Relaxed structures from a DFT study of octafluorocyclobutane adsorbed on β-Si3N4(0001) with 6.0 NH2 and 6.0 NH per nm²

They can include metastable forms and reference structures, such as a clean host or a free molecule. Learned potentials proposed many of the starting structures, and made any amorphous part.

A slab (C4F8H45N69Si45), relaxed in r2SCAN+rVV10 with the first 60 atoms held:
171
Lattice="13.1581 0 0 -6.5791 11.3953 0 0 0 30" pbc="T T F"
H 10.907 0.976 5
H 6.859 1.361 5
H 1.971 1.461 5
H 4.328 4.775 5
H 0.28 5.159 5
H 8.55 5.26 5
H -2.251 8.573 5
H 6.859 8.957 5
H 1.971 9.058 5
H 4.546 1.866 5.36
H -0.657 2.727 5.36
H 9.268 3.005 5.359
H -2.033 5.664 5.36
H 5.922 6.525 5.36
H 2.689 6.803 5.359
H 4.546 9.463 5.36
H -0.657 10.323 5.36
H -3.89 10.602 5.359
N 8.772 0 6.197
Si 10.487 0.212 6.197
Si 7.731 1.379 6.197
Si 1.52 2.207 6.197
N -0.203 2.392 6.197
N 4.609 2.426 6.197
N 8.752 2.779 6.197
N 2.193 3.798 6.197
Si 3.908 4.011 6.197
Si 1.152 5.177 6.197
Si 8.099 6.006 6.197
N -1.97 6.225 6.197
N 6.376 6.191 6.197
N 2.173 6.577 6.197
N -4.386 7.597 6.197
Si -2.672 7.809 6.197
Si 7.731 8.975 6.197
Si 1.52 9.804 6.197
N -0.203 9.989 6.197
N 4.609 10.023 6.197
N -4.406 10.375 6.197
N 4.386 0 7.649
N 10.985 1.02 7.649
N 1.97 1.372 7.649
N 6.782 1.406 7.649
Si 5.059 1.591 7.649
Si -1.152 2.42 7.649
Si 9.251 3.586 7.649
N -2.193 3.799 7.649
N 4.406 4.818 7.649
N 0.203 5.205 7.649
N 8.549 5.171 7.649
Si -1.52 5.389 7.649
Si 5.427 6.218 7.649
Si 2.672 7.384 7.649
N 4.386 7.597 7.649
N -2.173 8.617 7.649
N 1.97 8.969 7.649
N 6.782 9.003 7.649
Si 5.059 9.188 7.649
Si -1.152 10.017 7.649
Si -3.908 11.183 7.649
N 8.77 -0.001 9.131
Si 10.492 0.198 9.101
Si 7.736 1.39 9.103
Si 1.507 2.207 9.103
N -0.217 2.389 9.091
N 4.618 2.411 9.098
N 8.757 2.791 9.09
N 2.194 3.797 9.13
Si 3.914 3.998 9.103
Si 1.161 5.189 9.101
Si 8.083 6.008 9.101
N -1.961 6.214 9.09
N 6.359 6.191 9.095
N 2.182 6.592 9.095
N -4.386 7.598 9.131
Si -2.665 7.799 9.103
Si 7.738 8.988 9.104
Si 1.504 9.804 9.103
N -0.221 9.989 9.098
N 4.617 10.008 9.095
N -4.397 10.39 9.099
Si -1.169 2.408 10.545
Si 9.25 3.606 10.544
Si -1.502 5.379 10.543
N 10.992 0.999 10.554
N 1.947 1.377 10.563
N 6.797 1.424 10.565
Si 5.075 1.588 10.563
N -2.193 3.797 10.622
N 4.409 4.799 10.558
N 0.217 5.222 10.553
N 8.526 5.173 10.553
Si 5.413 6.206 10.557
Si 2.666 7.402 10.558
N 4.385 7.597 10.649
N -2.167 8.595 10.565
N 1.949 8.975 10.56
N 6.796 9.017 10.559
Si 5.076 9.183 10.557
Si -1.165 10.005 10.562
Si -3.914 11.2 10.563
N 4.385 0.001 10.657
N -0.172 2.438 11.925
N 4.562 2.453 11.946
N 8.78 2.727 11.925
N -2.031 6.225 11.923
N 6.418 6.216 11.939
N 2.173 6.526 11.94
N -0.158 10.021 11.945
N 4.563 10.047 11.939
N -4.403 10.318 11.945
Si 10.481 0.226 12.019
Si 7.742 1.376 12.018
Si 1.518 2.218 12.019
Si 3.893 4.026 12.023
Si 1.142 5.165 12.019
Si 8.112 6.002 12.018
Si -2.683 7.799 12.017
Si 7.724 8.955 12.024
Si 1.538 9.81 12.024
N 8.775 0.003 12.183
N 2.188 3.801 12.181
N 8.77 7.59 12.182
H 4.164 1.827 12.643
H 9.537 2.687 12.606
H -0.515 3.111 12.609
H -2.443 5.59 12.605
H 2.93 6.479 12.622
H 6.081 6.895 12.622
H 4.145 9.416 12.623
H -0.503 10.679 12.639
H -3.671 10.3 12.65
N 10.926 1.126 13.427
N 2.011 1.394 13.449
N 4.33 4.927 13.431
N 0.138 5.098 13.425
N 8.67 5.167 13.427
N 6.723 8.883 13.43
N 2.096 8.979 13.433
N 6.786 1.382 13.461
H 6.146 2.162 13.548
N -2.195 8.614 13.464
H -1.198 8.777 13.536
H 1.676 0.45 13.576
H 11.906 1.336 13.554
H 8.364 4.213 13.551
H 5.309 5.137 13.565
H -0.534 5.841 13.553
H 1.789 8.025 13.56
H 6.053 9.627 13.563
F -2.198 11.39 14.063
H 10.505 0.793 14.283
H 7.359 1.294 14.292
H 1.904 1.94 14.293
H 3.903 4.598 14.285
H 0.632 4.894 14.282
H 8.585 5.696 14.284
H -2.532 8.131 14.288
H 7.223 8.68 14.284
H 2.009 9.511 14.288
C -1.837 11.132 15.309
F -0.706 10.418 15.36
F -4.13 10.266 15.504
F 4.543 2.173 15.578
C 4.76 1.021 16.219
C -3.009 10.539 16.176
F 2.4 1.188 16.79
F -2.645 9.477 16.906
C 3.514 0.476 17.01
F 5.861 1.12 16.975
F 3.706 0.325 18.321

A slab (C4F8H45N69Si45), relaxed in r2SCAN+rVV10 with the first 60 atoms held:
171
Lattice="13.1581 0 0 -6.5791 11.3953 0 0 0 30" pbc="T T F"
H 10.907 0.976 5
H 6.859 1.361 5
H 1.971 1.461 5
H 4.328 4.775 5
H 0.28 5.159 5
H 8.55 5.26 5
H -2.251 8.573 5
H 6.859 8.957 5
H 1.971 9.058 5
H 4.546 1.866 5.36
H -0.657 2.727 5.36
H 9.268 3.005 5.359
H -2.033 5.664 5.36
H 5.922 6.525 5.36
H 2.689 6.803 5.359
H 4.546 9.463 5.36
H -0.657 10.323 5.36
H -3.89 10.602 5.359
N 8.772 0 6.197
Si 10.487 0.212 6.197
Si 7.731 1.379 6.197
Si 1.52 2.207 6.197
N -0.203 2.392 6.197
N 4.609 2.426 6.197
N 8.752 2.779 6.197
N 2.193 3.798 6.197
Si 3.908 4.011 6.197
Si 1.152 5.177 6.197
Si 8.099 6.006 6.197
N -1.97 6.225 6.197
N 6.376 6.191 6.197
N 2.173 6.577 6.197
N -4.386 7.597 6.197
Si -2.672 7.809 6.197
Si 7.731 8.975 6.197
Si 1.52 9.804 6.197
N -0.203 9.989 6.197
N 4.609 10.023 6.197
N -4.406 10.375 6.197
N 4.386 0 7.649
N 10.985 1.02 7.649
N 1.97 1.372 7.649
N 6.782 1.406 7.649
Si 5.059 1.591 7.649
Si -1.152 2.42 7.649
Si 9.251 3.586 7.649
N -2.193 3.799 7.649
N 4.406 4.818 7.649
N 0.203 5.205 7.649
N 8.549 5.171 7.649
Si -1.52 5.389 7.649
Si 5.427 6.218 7.649
Si 2.672 7.384 7.649
N 4.386 7.597 7.649
N -2.173 8.617 7.649
N 1.97 8.969 7.649
N 6.782 9.003 7.649
Si 5.059 9.188 7.649
Si -1.152 10.017 7.649
Si -3.908 11.183 7.649
N 8.771 -0.001 9.131
Si 10.492 0.198 9.101
Si 7.737 1.39 9.103
Si 1.507 2.207 9.103
N -0.217 2.389 9.09
N 4.618 2.412 9.098
N 8.757 2.791 9.09
N 2.194 3.797 9.13
Si 3.915 3.998 9.103
Si 1.161 5.189 9.101
Si 8.083 6.008 9.101
N -1.961 6.215 9.091
N 6.359 6.191 9.095
N 2.182 6.592 9.095
N -4.386 7.598 9.131
Si -2.665 7.799 9.103
Si 7.738 8.989 9.103
Si 1.505 9.804 9.103
N -0.221 9.989 9.098
N 4.617 10.008 9.095
N -4.397 10.391 9.099
Si -1.168 2.408 10.545
Si 9.251 3.606 10.543
Si -1.501 5.379 10.544
N 10.992 0.999 10.554
N 1.948 1.377 10.563
N 6.798 1.424 10.565
Si 5.076 1.588 10.563
N -2.192 3.797 10.622
N 4.41 4.799 10.558
N 0.218 5.222 10.553
N 8.527 5.173 10.553
Si 5.414 6.206 10.557
Si 2.666 7.402 10.558
N 4.385 7.597 10.649
N -2.167 8.595 10.565
N 1.949 8.975 10.56
N 6.797 9.017 10.559
Si 5.076 9.183 10.558
Si -1.164 10.005 10.562
Si -3.913 11.2 10.563
N 4.386 0.001 10.656
N -0.171 2.438 11.925
N 4.563 2.453 11.946
N 8.782 2.727 11.924
N -2.03 6.225 11.923
N 6.418 6.216 11.939
N 2.174 6.526 11.94
N -0.159 10.021 11.945
N 4.562 10.047 11.939
N -4.402 10.318 11.945
Si 10.481 0.226 12.019
Si 7.743 1.377 12.018
Si 1.519 2.218 12.019
Si 3.893 4.026 12.023
Si 1.142 5.165 12.019
Si 8.112 6.002 12.018
Si -2.682 7.799 12.017
Si 7.725 8.955 12.024
Si 1.538 9.81 12.024
N 8.775 0.004 12.183
N 2.189 3.801 12.181
N 8.771 7.59 12.181
H 4.167 1.828 12.644
H 9.539 2.685 12.606
H -0.514 3.11 12.61
H -2.443 5.59 12.605
H 2.93 6.479 12.622
H 6.082 6.895 12.622
H 4.145 9.416 12.623
H -0.506 10.676 12.641
H -3.67 10.301 12.65
N 10.925 1.127 13.427
N 2.013 1.395 13.45
N 4.331 4.928 13.43
N 0.139 5.096 13.425
N 8.672 5.168 13.426
N 6.724 8.884 13.43
N 2.096 8.979 13.433
N 6.79 1.389 13.463
H 8.368 4.213 13.549
N -2.197 8.613 13.466
H -1.201 8.772 13.546
H 1.679 0.451 13.581
H 11.905 1.335 13.553
H 6.152 2.169 13.55
H 5.31 5.137 13.564
H -0.534 5.838 13.553
H 1.79 8.025 13.56
H 6.055 9.629 13.562
F -2.185 11.391 14.051
H 10.507 0.791 14.283
H 7.366 1.302 14.292
H 1.91 1.943 14.294
H 3.904 4.599 14.285
H 0.633 4.893 14.282
H 8.584 5.696 14.284
H -2.541 8.13 14.289
H 7.226 8.685 14.284
H 2.009 9.511 14.288
C -1.822 11.142 15.298
F -0.691 10.429 15.353
F -4.118 10.289 15.505
F 4.541 2.182 15.557
C 4.777 1.035 16.202
C -2.99 10.551 16.171
F 2.426 1.197 16.815
F 5.886 1.148 16.942
F -2.629 9.483 16.892
C 3.545 0.486 17.01
F 3.761 0.328 18.317

A slab (C4F8H45N69Si45), relaxed in r2SCAN+rVV10 with the first 60 atoms held:
171
Lattice="13.1581 0 0 -6.5791 11.3953 0 0 0 30" pbc="T T F"
H 10.907 0.976 5
H 6.859 1.361 5
H 1.971 1.461 5
H 4.328 4.775 5
H 0.28 5.159 5
H 8.55 5.26 5
H -2.251 8.573 5
H 6.859 8.957 5
H 1.971 9.058 5
H 4.546 1.866 5.36
H -0.657 2.727 5.36
H 9.268 3.005 5.359
H -2.033 5.664 5.36
H 5.922 6.525 5.36
H 2.689 6.803 5.359
H 4.546 9.463 5.36
H -0.657 10.323 5.36
H -3.89 10.602 5.359
N 8.772 0 6.197
Si 10.487 0.212 6.197
Si 7.731 1.379 6.197
Si 1.52 2.207 6.197
N -0.203 2.392 6.197
N 4.609 2.426 6.197
N 8.752 2.779 6.197
N 2.193 3.798 6.197
Si 3.908 4.011 6.197
Si 1.152 5.177 6.197
Si 8.099 6.006 6.197
N -1.97 6.225 6.197
N 6.376 6.191 6.197
N 2.173 6.577 6.197
N -4.386 7.597 6.197
Si -2.672 7.809 6.197
Si 7.731 8.975 6.197
Si 1.52 9.804 6.197
N -0.203 9.989 6.197
N 4.609 10.023 6.197
N -4.406 10.375 6.197
N 4.386 0 7.649
N 10.985 1.02 7.649
N 1.97 1.372 7.649
N 6.782 1.406 7.649
Si 5.059 1.591 7.649
Si -1.152 2.42 7.649
Si 9.251 3.586 7.649
N -2.193 3.799 7.649
N 4.406 4.818 7.649
N 0.203 5.205 7.649
N 8.549 5.171 7.649
Si -1.52 5.389 7.649
Si 5.427 6.218 7.649
Si 2.672 7.384 7.649
N 4.386 7.597 7.649
N -2.173 8.617 7.649
N 1.97 8.969 7.649
N 6.782 9.003 7.649
Si 5.059 9.188 7.649
Si -1.152 10.017 7.649
Si -3.908 11.183 7.649
N 8.772 0 9.131
Si 10.493 0.2 9.102
Si 7.738 1.391 9.102
Si 1.505 2.208 9.102
N -0.22 2.392 9.095
N 4.617 2.413 9.094
N 8.76 2.792 9.095
N 2.193 3.799 9.13
Si 3.914 3.999 9.101
Si 1.159 5.189 9.102
Si 8.085 6.007 9.102
N -1.962 6.211 9.095
N 6.36 6.19 9.095
N 2.182 6.59 9.095
N -4.386 7.597 9.131
Si -2.665 7.797 9.102
Si 7.737 8.988 9.102
Si 1.506 9.805 9.101
N -0.218 9.988 9.094
N 4.617 10.009 9.096
N -4.399 10.389 9.094
N 4.386 0 10.643
N 10.99 1.002 10.556
N 1.951 1.377 10.555
N 6.795 1.421 10.555
Si 5.075 1.586 10.553
Si -1.164 2.408 10.556
Si 9.245 3.603 10.557
N -2.193 3.799 10.649
N 4.412 4.8 10.556
N 0.216 5.22 10.557
N 8.53 5.176 10.557
Si -1.504 5.386 10.557
Si 5.416 6.206 10.558
Si 2.669 7.399 10.556
N -2.167 8.599 10.556
N 1.954 8.972 10.556
N 6.795 9.019 10.557
Si 5.075 9.184 10.559
Si -1.165 10.005 10.554
Si -3.911 11.2 10.553
N 4.387 7.597 10.651
N -0.158 2.421 11.938
N 4.561 2.447 11.935
N 8.752 2.727 11.939
N 6.421 6.22 11.941
N -2.017 6.251 11.939
N 2.178 6.523 11.94
N -0.159 10.024 11.935
N 4.558 10.049 11.941
N -4.399 10.323 11.935
Si 10.475 0.229 12.021
Si 7.722 1.365 12.019
Si 1.536 2.208 12.019
Si 3.897 4.019 12.016
Si 1.145 5.161 12.02
Si 8.116 6.009 12.02
Si -2.681 7.824 12.019
Si 7.728 8.964 12.018
Si 1.535 9.81 12.013
N 8.771 0.002 12.182
N 2.192 3.797 12.181
N -4.386 7.598 12.182
H 4.144 1.814 12.617
H 9.509 2.68 12.62
H -0.497 3.098 12.62
H -2.434 5.618 12.621
H 2.934 6.475 12.622
H 6.081 6.899 12.622
H 4.159 9.42 12.636
H -3.644 10.281 12.618
H -0.498 10.705 12.614
N 10.913 1.138 13.423
N 6.722 1.293 13.427
N 2.097 1.376 13.426
N 4.336 4.914 13.425
N 0.146 5.094 13.429
N 8.678 5.178 13.428
N -2.241 8.727 13.425
N 6.733 8.904 13.426
N 2.06 8.968 13.439
H 1.721 8.016 13.508
H 1.783 0.425 13.56
H 11.894 1.343 13.554
H 6.054 2.039 13.56
H 8.367 4.226 13.562
H 5.313 5.127 13.566
H -0.523 5.839 13.56
H -1.262 8.937 13.557
H 6.068 9.651 13.567
H 10.489 0.808 14.278
H 7.222 1.087 14.281
H 2.031 1.911 14.281
H 3.895 4.597 14.277
H 0.645 4.891 14.284
H 8.616 5.713 14.283
H -2.671 8.407 14.282
H 7.222 8.677 14.28
H 1.808 9.486 14.272
F 4.793 7.345 15.138
F 4.346 9.976 15.466
F 2.687 7.023 15.679
C 3.829 7.619 16.018
C 3.762 9.157 16.336
F 2.509 9.569 16.591
C 4.308 7.36 17.492
F 5.862 9.203 17.52
F 5.37 6.567 17.634
C 4.564 8.896 17.66
F 3.306 6.934 18.275
F 4.075 9.46 18.764

A slab (C4F8H45N69Si45), relaxed in r2SCAN+rVV10 with the first 60 atoms held:
171
Lattice="13.1581 0 0 -6.5791 11.3953 0 0 0 30" pbc="T T F"
H 10.907 0.976 5
H 6.859 1.361 5
H 1.971 1.461 5
H 4.328 4.775 5
H 0.28 5.159 5
H 8.55 5.26 5
H -2.251 8.573 5
H 6.859 8.957 5
H 1.971 9.058 5
H 4.546 1.866 5.36
H -0.657 2.727 5.36
H 9.268 3.005 5.359
H -2.033 5.664 5.36
H 5.922 6.525 5.36
H 2.689 6.803 5.359
H 4.546 9.463 5.36
H -0.657 10.323 5.36
H -3.89 10.602 5.359
N 8.772 0 6.197
Si 10.487 0.212 6.197
Si 7.731 1.379 6.197
Si 1.52 2.207 6.197
N -0.203 2.392 6.197
N 4.609 2.426 6.197
N 8.752 2.779 6.197
N 2.193 3.798 6.197
Si 3.908 4.011 6.197
Si 1.152 5.177 6.197
Si 8.099 6.006 6.197
N -1.97 6.225 6.197
N 6.376 6.191 6.197
N 2.173 6.577 6.197
N -4.386 7.597 6.197
Si -2.672 7.809 6.197
Si 7.731 8.975 6.197
Si 1.52 9.804 6.197
N -0.203 9.989 6.197
N 4.609 10.023 6.197
N -4.406 10.375 6.197
N 4.386 0 7.649
N 10.985 1.02 7.649
N 1.97 1.372 7.649
N 6.782 1.406 7.649
Si 5.059 1.591 7.649
Si -1.152 2.42 7.649
Si 9.251 3.586 7.649
N -2.193 3.799 7.649
N 4.406 4.818 7.649
N 0.203 5.205 7.649
N 8.549 5.171 7.649
Si -1.52 5.389 7.649
Si 5.427 6.218 7.649
Si 2.672 7.384 7.649
N 4.386 7.597 7.649
N -2.173 8.617 7.649
N 1.97 8.969 7.649
N 6.782 9.003 7.649
Si 5.059 9.188 7.649
Si -1.152 10.017 7.649
Si -3.908 11.183 7.649
N 8.772 -0.001 9.131
Si 10.493 0.2 9.102
Si 7.739 1.39 9.101
Si 1.505 2.208 9.101
N -0.22 2.392 9.095
N 4.617 2.414 9.093
N 8.761 2.792 9.095
N 2.193 3.799 9.131
Si 3.913 3.999 9.101
Si 1.159 5.189 9.103
Si 8.085 6.006 9.102
N -1.962 6.211 9.095
N 6.359 6.19 9.096
N 2.182 6.591 9.097
N -4.387 7.597 9.13
Si -2.666 7.796 9.101
Si 7.737 8.987 9.102
Si 1.506 9.804 9.102
N -0.218 9.988 9.093
N 4.617 10.009 9.096
N -4.4 10.389 9.093
N 4.384 0 10.637
N 10.99 1.001 10.558
N 1.949 1.376 10.555
N 6.794 1.421 10.554
Si 5.075 1.583 10.55
Si -1.165 2.408 10.557
Si 9.246 3.602 10.556
N -2.193 3.799 10.649
N 4.411 4.8 10.557
N 0.218 5.22 10.559
N 8.531 5.175 10.556
Si -1.503 5.386 10.557
Si 5.417 6.206 10.559
Si 2.668 7.401 10.559
N -2.168 8.598 10.554
N 1.949 8.973 10.558
N 6.796 9.018 10.558
Si 5.077 9.184 10.559
Si -1.168 10.005 10.55
Si -3.913 11.2 10.552
N 4.387 7.597 10.653
N -0.16 2.42 11.94
N 4.554 2.441 11.931
N 8.752 2.725 11.938
N 6.421 6.214 11.943
N -2.014 6.251 11.939
N 2.179 6.521 11.942
N -0.166 10.025 11.931
N 4.559 10.047 11.941
N -4.398 10.323 11.933
Si 10.473 0.226 12.02
Si 7.721 1.364 12.018
Si 1.534 2.207 12.019
Si 3.894 4.014 12.011
Si 1.146 5.161 12.023
Si 8.118 6.008 12.02
Si -2.68 7.824 12.018
Si 7.73 8.963 12.019
Si 1.525 9.81 12.016
N 8.769 0.001 12.181
N 2.192 3.796 12.181
N -4.384 7.597 12.181
H 4.135 1.807 12.61
H 9.508 2.682 12.621
H -0.499 3.097 12.622
H -2.432 5.619 12.621
H 2.925 6.493 12.636
H 6.08 6.883 12.632
H 4.147 9.414 12.625
H -3.643 10.282 12.617
H -0.508 10.698 12.615
N 10.913 1.126 13.429
N 6.719 1.295 13.425
N 2.095 1.375 13.427
N 4.368 4.877 13.44
N 0.148 5.093 13.432
N 8.686 5.176 13.425
N -2.241 8.726 13.425
N 6.744 8.907 13.43
N 2.056 8.981 13.432
H 5.366 5.027 13.517
H 1.784 0.423 13.558
H 11.892 1.331 13.563
H 6.046 2.037 13.554
H 8.371 4.227 13.563
H -0.522 5.837 13.562
H 1.736 8.033 13.569
H -1.261 8.93 13.563
H 6.075 9.649 13.576
H 10.482 0.801 14.283
H 7.213 1.087 14.281
H 2.019 1.909 14.281
H 4.01 4.423 14.272
H 0.651 4.894 14.286
H 8.623 5.714 14.278
H -2.677 8.408 14.28
H 7.228 8.663 14.283
H 1.993 9.525 14.281
F 4.376 7.788 14.731
F 6.288 6.052 15.467
F 2.913 6.442 15.672
C 4.069 7.092 15.821
C 5.292 6.245 16.331
F 4.913 5.076 16.868
F 4.15 9.296 16.924
C 4.17 7.976 17.116
F 6.577 8.151 17.059
C 5.57 7.34 17.422
F 3.259 7.629 18.036
F 5.76 6.901 18.664

The free adsorbate (C4F8), relaxed in r2SCAN+rVV10:
12
C4F8
F -1.74 1.09 0.641
C -0.625 0.381 0.839
F -0.406 0.222 2.145
C 0.611 0.929 0.032
F 0.384 2.068 -0.624
F 1.718 1.037 0.772
C 0.591 -0.36 -0.871
F 1.718 -1.072 -0.844
F 0.232 -0.112 -2.135
C -0.578 -0.951 0.001
F -1.694 -1.218 -0.678
F -0.211 -2.014 0.723
